Relaxed surfaces of CoZn2 (P-3m1)

Miller indices refer to the conventional cell with roughly a = 2.6 Å, c = 6.5 Å. A slab's termination, or an adsorbate's site, needn't be the most stable one. Unless it was free, the lattice is the bulk crystal's, which may come from another functional.

A (01-11) slab (4 Co and 8 Zn atoms, net moment 6.9 μB), relaxed in r2SCAN:
12
Lattice="2.6327 0 0 -1.3164 6.7717 0 0 0 20.519" pbc="T T F"
Zn 1.316 2.568 6.8
Zn -0.001 4.963 6.776
Co -0.001 0.409 7.316
Zn -0.001 3.016 9.128
Zn 1.316 5.392 9.132
Co 1.315 0.849 9.248
Co 0.001 1.454 11.271
Zn 1.317 3.683 11.387
Zn 0.001 6.059 11.391
Co 1.317 1.894 13.203
Zn 0.001 4.111 13.743
Zn 1.317 6.507 13.719

A (01-11) slab with O added as an adsorbate (12 Co, 1 O and 24 Zn atoms, net moment 21.4 μB), relaxed in r2SCAN with the first 18 atoms held:
37
Lattice="-3.9491 6.7717 0 -3.9491 -6.7717 0 0 0 20.519" pbc="T T F"
Zn -5.266 -4.204 5.55
Zn -2.633 -4.204 5.55
Zn -6.583 -1.808 5.526
Zn -3.95 -1.808 5.526
Zn -1.317 -1.808 5.526
Zn -3.95 2.568 5.55
Co -3.95 -6.363 6.066
Co -5.266 0.409 6.066
Co -2.634 0.409 6.066
Zn -3.95 -3.756 7.878
Zn -5.266 -1.38 7.882
Zn -2.633 -1.38 7.882
Zn -5.266 3.016 7.878
Zn -2.634 3.016 7.878
Zn -3.95 5.392 7.882
Co -6.583 0.849 7.998
Co -3.95 0.849 7.998
Co -1.317 0.849 7.998
Co -3.962 -5.313 10.025
Co -5.254 1.459 10.025
Co -2.634 1.506 9.998
Zn -5.254 -3.052 10.148
Zn -2.634 -3.053 10.105
Zn -6.583 -0.736 10.059
Zn -3.963 3.72 10.148
Zn -3.928 -0.707 10.157
Zn -1.34 -0.707 10.157
Co -6.581 2.033 11.966
Co -4.006 2.013 12.031
Co -1.26 2.013 12.031
Zn -5.297 -0.186 12.376
Zn -2.634 4.288 12.44
Zn -3.919 6.586 12.376
Zn -3.964 -2.567 12.516
Zn -5.253 4.205 12.514
Zn -2.634 -0.433 12.718
O -2.633 1.409 13.174

A (01-11) slab (12 Co and 24 Zn atoms, net moment 20.9 μB), relaxed in r2SCAN with the first 18 atoms held:
36
Lattice="-3.9491 6.7717 0 -3.9491 -6.7717 0 0 0 20.519" pbc="T T F"
Zn -5.266 -4.204 5.55
Zn -2.633 -4.204 5.55
Zn -6.583 -1.808 5.526
Zn -3.95 -1.808 5.526
Zn -1.317 -1.808 5.526
Zn -3.95 2.568 5.55
Co -3.95 -6.363 6.066
Co -5.266 0.409 6.066
Co -2.634 0.409 6.066
Zn -3.95 -3.756 7.878
Zn -5.266 -1.38 7.882
Zn -2.633 -1.38 7.882
Zn -5.266 3.016 7.878
Zn -2.634 3.016 7.878
Zn -3.95 5.392 7.882
Co -6.583 0.849 7.998
Co -3.95 0.849 7.998
Co -1.317 0.849 7.998
Co -3.948 -5.33 10.016
Co -5.265 1.441 10.017
Co -2.631 1.441 10.017
Zn -5.265 -3.104 10.13
Zn -2.632 -3.104 10.13
Zn -6.581 -0.726 10.134
Zn -3.948 -0.726 10.134
Zn -1.315 -0.726 10.134
Zn -3.948 3.668 10.131
Co -3.948 1.87 11.95
Co -6.582 1.872 11.951
Co -1.314 1.872 11.951
Zn -3.948 -2.691 12.49
Zn -5.265 -0.285 12.466
Zn -2.632 -0.285 12.466
Zn -5.264 4.079 12.491
Zn -2.632 4.079 12.491
Zn -3.948 6.485 12.466
